Relaxed structures from a DFT study of these cases:
- In on Cu's site in CuAl2 (I4/mcm)
- In on Al's site in CuAl2 (I4/mcm)

They can include metastable forms and reference structures, such as a clean host or a free molecule. Learned potentials proposed many of the starting structures, and made any amorphous part.

A periodic cell (Al128Cu63In), relaxed in r2SCAN:
192
Lattice="-12.0028 0 -9.6007 0 12.0028 -9.6007 12.0028 0 -9.6007" pbc="T T T"
Al 0.95 9.935 -26.381
Al -2.068 11.052 -26.381
Al 0.953 8.048 -23.997
Al -0.961 9.958 -23.993
Al -3.955 11.049 -23.997
Al 2.045 11.042 -23.993
Cu -0.001 6.01 -22.802
Cu -3.002 9.004 -22.796
Cu 2.999 9.001 -22.796
Cu 5.993 12.001 -22.802
Al 0.987 3.985 -21.596
Al 2.042 6.961 -21.601
Al -0.957 8.052 -21.602
Al -5.042 9.96 -21.601
Al 0.957 9.958 -21.598
Al -8.017 11.016 -21.596
Al -2.045 11.046 -21.598
Al 3.951 11.046 -21.602
Cu 0 6.013 -20.402
Cu -3.001 9.002 -20.402
Cu 3.001 9.002 -20.402
Al -0.987 3.985 -19.207
Al -3.963 5.062 -19.201
Al 2.052 5.061 -19.194
Al -2.042 6.961 -19.203
Al 3.962 6.962 -19.203
Al -5.041 8.04 -19.203
Al 6.941 8.04 -19.201
Al 0.957 8.052 -19.202
Al -6.942 9.951 -19.194
Al -0.957 9.958 -19.206
Al 5.042 9.96 -19.203
Al -3.951 11.046 -19.202
Al 2.045 11.046 -19.206
Al 8.017 11.016 -19.207
Al 0.999 2.217 -19.083
Al -9.786 11.004 -19.083
Cu -3.019 3.047 -17.982
Cu 3.047 3.019 -17.982
Cu -6.001 6.001 -18.001
Cu 0.001 6.01 -18.001
Cu 6.001 6.001 -18.001
Cu -8.983 8.956 -17.982
Cu -2.999 9.001 -18.007
Cu 3.002 9.004 -18.007
Cu 8.956 8.983 -17.982
Cu -5.993 12.001 -18.001
Cu 0 0 -17.934
Al -3.975 0.975 -16.78
Al 2.068 0.95 -16.781
Al -0.95 2.068 -16.781
Al -5.054 3.965 -16.792
Al 0.975 3.975 -16.78
Al -2.04 5.059 -16.791
Al 3.965 5.054 -16.792
Al 8.038 6.949 -16.792
Al -3.958 6.955 -16.808
Al 2.051 6.958 -16.81
Al -6.949 8.038 -16.792
Al -0.953 8.048 -16.806
Al 5.047 8.044 -16.808
Al 11.028 8.027 -16.78
Al -5.045 9.952 -16.81
Al 0.961 9.958 -16.81
Al 6.944 9.963 -16.791
Al -8.027 11.028 -16.78
Al -2.045 11.042 -16.81
Al 3.955 11.049 -16.806
Cu 0 0 -15.571
Cu -3.001 3.01 -15.588
Cu 3.01 3.001 -15.588
Cu -6.001 6.001 -15.601
Cu 0.006 6.001 -15.601
Cu 6.001 6.001 -15.601
Cu -9.002 8.993 -15.588
Cu -3.001 8.993 -15.614
Cu 3.01 9.002 -15.614
Cu 8.993 9.002 -15.588
Cu -6.001 11.996 -15.601
Al -2.045 0.961 -14.392
Al 3.955 0.953 -14.396
Al 0.961 2.045 -14.392
Al 6.944 2.04 -14.412
Al -5.045 2.051 -14.392
Al -6.949 3.965 -14.411
Al -0.953 3.955 -14.396
Al 5.047 3.958 -14.395
Al -3.958 5.047 -14.395
Al 2.051 5.045 -14.392
Al -9.963 5.059 -14.412
Al 8.038 5.054 -14.411
Al -2.04 6.944 -14.412
Al 3.965 6.949 -14.411
Al -8.044 6.955 -14.395
Al 9.952 6.958 -14.392
Al -5.054 8.038 -14.411
Al 0.975 8.027 -14.422
Al 6.955 8.044 -14.395
Al -0.95 9.935 -14.422
Al -6.958 9.952 -14.392
Al 5.059 9.963 -14.412
Al -3.975 11.028 -14.422
Al 2.068 11.052 -14.422
Cu -5.993 0.001 -13.202
Cu 0 0 -13.188
Cu -8.983 3.047 -13.221
Cu -2.999 3.002 -13.195
Cu 3.002 2.999 -13.195
Cu 8.956 3.019 -13.221
Cu -6.001 6.001 -13.201
Cu 0.001 5.993 -13.202
Cu 6.001 6.001 -13.201
Cu -3.019 8.956 -13.221
Cu 3.047 8.983 -13.221
Al -9.786 0.999 -12.119
Al 11.004 2.217 -12.119
Al 0.999 9.786 -12.119
Al -2.217 11.004 -12.119
Al -3.951 0.957 -12.001
Al 2.045 0.957 -11.997
Al 8.017 0.987 -11.996
Al -0.957 2.045 -11.997
Al 5.042 2.042 -12
Al -6.942 2.052 -12.009
Al -5.041 3.962 -12
Al 0.957 3.951 -12.001
Al 6.941 3.963 -12.001
Al -2.042 5.042 -12
Al 3.962 5.041 -12
Al -8.04 5.062 -12.001
Al 9.951 5.061 -12.009
Al -3.963 6.941 -12.001
Al 2.052 6.942 -12.009
Al 8.04 6.962 -12
Al -6.962 8.04 -12
Al -0.987 8.017 -11.996
Al 5.062 8.04 -12.001
Al -5.061 9.951 -12.009
Cu -5.99 0 -10.801
Cu 0 0 -10.801
Cu 5.99 0 -10.801
Cu -8.986 3.016 -10.801
Cu -3.001 3.001 -10.801
Cu 3.001 3.001 -10.801
Cu 8.986 3.016 -10.801
Cu -6.001 6.001 -10.801
Cu 0 5.99 -10.801
Cu 6.001 6.001 -10.801
Cu -3.016 8.986 -10.801
Cu 3.016 8.986 -10.801
Al -8.017 0.987 -9.606
Al -2.045 0.957 -9.605
Al 3.951 0.957 -9.601
Al -5.042 2.042 -9.602
Al 0.957 2.045 -9.605
Al 6.942 2.052 -9.593
Al -6.941 3.963 -9.601
Al -0.957 3.951 -9.601
Al 5.041 3.962 -9.602
Al -3.962 5.041 -9.602
Al 2.042 5.042 -9.602
Al -2.052 6.942 -9.593
Al 3.963 6.941 -9.601
Al 0.987 8.017 -9.606
Al 9.786 0.999 -9.482
Al -0.999 9.786 -9.482
Cu 0 0 -8.414
Cu 5.993 0.001 -8.4
Cu -3.002 2.999 -8.407
Cu 2.999 3.002 -8.407
Cu -0.001 5.993 -8.4
Al -3.955 0.953 -7.205
Al 2.045 0.961 -7.21
Al -6.944 2.04 -7.19
Al -0.961 2.045 -7.21
Al 5.045 2.051 -7.209
Al -5.047 3.958 -7.207
Al 0.953 3.955 -7.205
Al -2.051 5.045 -7.209
Al 3.958 5.047 -7.207
Al 2.04 6.944 -7.19
Cu 0 0 -6.031
Cu 6.001 0.006 -6
Cu -3.01 3.001 -6.013
Cu 3.001 3.01 -6.013
Cu -0.006 6.001 -6
Al -2.068 0.95 -4.821
Al 3.975 0.975 -4.821
Al 0.95 2.068 -4.821
Al -0.975 3.975 -4.821
Cu 0 0 -3.667
In 0 0 -1.2

A periodic cell (Al127Cu64In), relaxed in r2SCAN:
192
Lattice="-12.0028 0 -9.6007 0 12.0028 -9.6007 12.0028 0 -9.6007" pbc="T T T"
Al -2.053 11.054 -26.386
Al 0.956 8.047 -23.999
Al -0.955 9.958 -23.999
Al -3.953 11.048 -24.002
Al 2.041 11.043 -24
Cu 0 6.004 -22.801
Cu -2.998 9.002 -22.801
Cu 3 9.002 -22.801
Al 0.961 3.966 -21.602
Al -2.044 5.047 -21.602
Al -3.955 6.958 -21.602
Al 2.045 6.959 -21.602
Al -0.953 8.049 -21.602
Al 5.044 8.047 -21.602
Al -5.036 9.963 -21.602
Al 0.957 9.959 -21.602
Al 6.951 9.962 -21.602
Al -8.027 11.049 -21.602
Al -2.043 11.047 -21.602
Al 3.953 11.044 -21.602
Cu 0 6.004 -20.403
Cu -2.998 9.002 -20.403
Cu 3 9.002 -20.402
Al 0.961 2.057 -19.193
Al -0.96 3.96 -19.203
Al -3.956 5.046 -19.201
Al 2.046 5.05 -19.201
Al -2.045 6.957 -19.204
Al 3.96 6.96 -19.204
Al -5.042 8.042 -19.203
Al 0.956 8.047 -19.205
Al 6.954 8.046 -19.198
Al -6.945 9.963 -19.193
Al -0.955 9.958 -19.205
Al 5.043 9.957 -19.203
Al -3.953 11.048 -19.201
Al 2.041 11.043 -19.203
Al 8.035 11.047 -19.197
Al -9.926 11.079 -19.158
Cu -0.002 0.001 -17.997
Cu -3.002 3.003 -18.001
Cu 3.004 3.003 -18.002
Cu -5.999 6 -18.001
Cu -0.001 6.002 -18.006
Cu 6.001 6.002 -18.001
Cu -9.001 9 -17.997
Cu -3 9.001 -18.006
Cu 3 9.002 -18.004
Cu 8.991 9.002 -17.993
Al 2.044 0.958 -16.797
Al -0.958 2.044 -16.8
Al -5.044 3.958 -16.8
Al 0.956 3.952 -16.807
Al -2.046 5.044 -16.804
Al 3.961 5.042 -16.801
Al -9.951 6.949 -16.786
Al 2.051 6.949 -16.817
Al -3.958 6.956 -16.804
Al 8.045 6.956 -16.798
Al -6.958 8.044 -16.8
Al -0.958 8.045 -16.807
Al 5.045 8.044 -16.803
Al 11.045 8.045 -16.795
Al -11.049 9.956 -16.8
Al -5.05 9.958 -16.807
Al 0.954 9.956 -16.803
Al 6.952 9.958 -16.796
Al -8.044 11.046 -16.797
Al 3.959 11.046 -16.806
Al -2.053 11.054 -16.817
Cu 0 0 -15.599
Cu -3.001 3 -15.601
Cu 3.001 2.997 -15.603
Cu -6.002 6.002 -15.601
Cu 0 5.991 -15.61
Cu 6.004 6 -15.602
Cu -9.002 9.002 -15.599
Cu -3.012 9.002 -15.61
Cu 3.001 9 -15.606
Cu 9.002 9.001 -15.597
Al -2.042 0.959 -14.399
Al 3.953 0.953 -14.404
Al -5.042 2.048 -14.401
Al 0.955 2.043 -14.4
Al 6.954 2.045 -14.405
Al -6.954 3.96 -14.401
Al -0.956 3.953 -14.404
Al 5.046 3.953 -14.405
Al -9.957 5.05 -14.402
Al -3.958 5.044 -14.404
Al 2.045 5.035 -14.406
Al 8.046 5.046 -14.402
Al -2.053 6.95 -14.427
Al 3.961 6.94 -14.409
Al -8.043 6.96 -14.399
Al 9.958 6.957 -14.399
Al -5.049 8.046 -14.404
Al 0.965 8.019 -14.439
Al 6.961 8.042 -14.399
Al -6.959 9.957 -14.4
Al -0.983 9.967 -14.439
Al 5.058 9.963 -14.41
Al -3.967 11.047 -14.406
Al 2.077 11.079 -14.444
Cu -5.991 0.004 -13.201
Cu -0.001 -0.001 -13.2
Cu 5.993 0 -13.202
Cu -8.998 3.011 -13.201
Cu -2.999 3.003 -13.201
Cu 3.001 2.992 -13.202
Cu 8.996 3.007 -13.202
Cu -5.999 6.003 -13.201
Cu 0.008 5.992 -13.207
Cu 6.007 5.995 -13.202
Cu -3.01 9.01 -13.207
Cu 3.057 8.974 -13.215
Al -9.955 0.975 -12.001
Al -3.951 0.96 -12.001
Al 2.042 0.953 -12.001
Al 8.019 0.978 -12.001
Al -6.954 2.048 -12.001
Al -0.955 2.043 -12.001
Al 5.044 2.043 -12.001
Al 11.036 2.072 -12.001
Al 0.96 3.95 -12.001
Al -5.044 3.958 -12.001
Al 6.955 3.955 -12.001
Al -2.044 5.041 -12.001
Al 3.979 5.018 -12.001
Al -8.042 5.051 -12.001
Al 2.077 6.912 -12.001
Al -3.961 6.958 -12.001
Al -1.089 7.913 -12.001
Al 5.072 8.035 -12.001
In 0.88 9.882 -12.001
Al -2.09 11.08 -12.001
Cu -5.991 0.004 -10.801
Cu -0.001 -0.001 -10.802
Cu 5.993 0 -10.799
Cu -8.998 3.011 -10.801
Cu -2.999 3.003 -10.801
Cu 3.001 2.992 -10.799
Cu 8.996 3.007 -10.8
Cu -5.999 6.003 -10.801
Cu 0.008 5.992 -10.795
Cu 6.007 5.995 -10.8
Cu -3.01 9.01 -10.795
Cu 3.057 8.974 -10.787
Al -8.028 0.974 -9.606
Al -2.042 0.959 -9.603
Al 3.953 0.953 -9.598
Al 9.941 0.96 -9.593
Al -5.042 2.048 -9.601
Al 0.955 2.043 -9.602
Al 6.954 2.045 -9.597
Al -6.954 3.96 -9.601
Al -0.956 3.953 -9.598
Al 5.046 3.953 -9.597
Al -3.958 5.044 -9.598
Al 2.045 5.035 -9.596
Al -2.053 6.95 -9.574
Al 3.961 6.94 -9.593
Al 0.965 8.019 -9.563
Al -0.983 9.967 -9.563
Cu -5.999 0.004 -8.401
Cu 0 0 -8.403
Cu 5.998 0 -8.399
Cu -3.001 3 -8.4
Cu 3.001 2.997 -8.399
Cu 0 5.991 -8.392
Al -3.96 0.961 -7.2
Al 2.044 0.958 -7.205
Al 8.042 0.961 -7.201
Al -6.955 2.048 -7.2
Al -0.958 2.044 -7.202
Al 5.048 2.048 -7.201
Al -5.044 3.958 -7.202
Al 0.956 3.952 -7.195
Al -2.046 5.044 -7.198
Al 3.961 5.042 -7.201
Cu -6.005 0 -6.002
Cu -0.002 0.001 -6.005
Cu 6.004 0.004 -6
Cu -3.002 3.003 -6.001
Cu 3.004 3.003 -6
Cu -0.001 6.002 -5.996
Al -2.062 0.96 -4.808
Al 3.975 0.974 -4.795
Al 0.961 2.057 -4.809
Al -0.96 3.96 -4.799
Cu -0.028 0.057 -3.614
Cu -0.028 0.057 -1.186
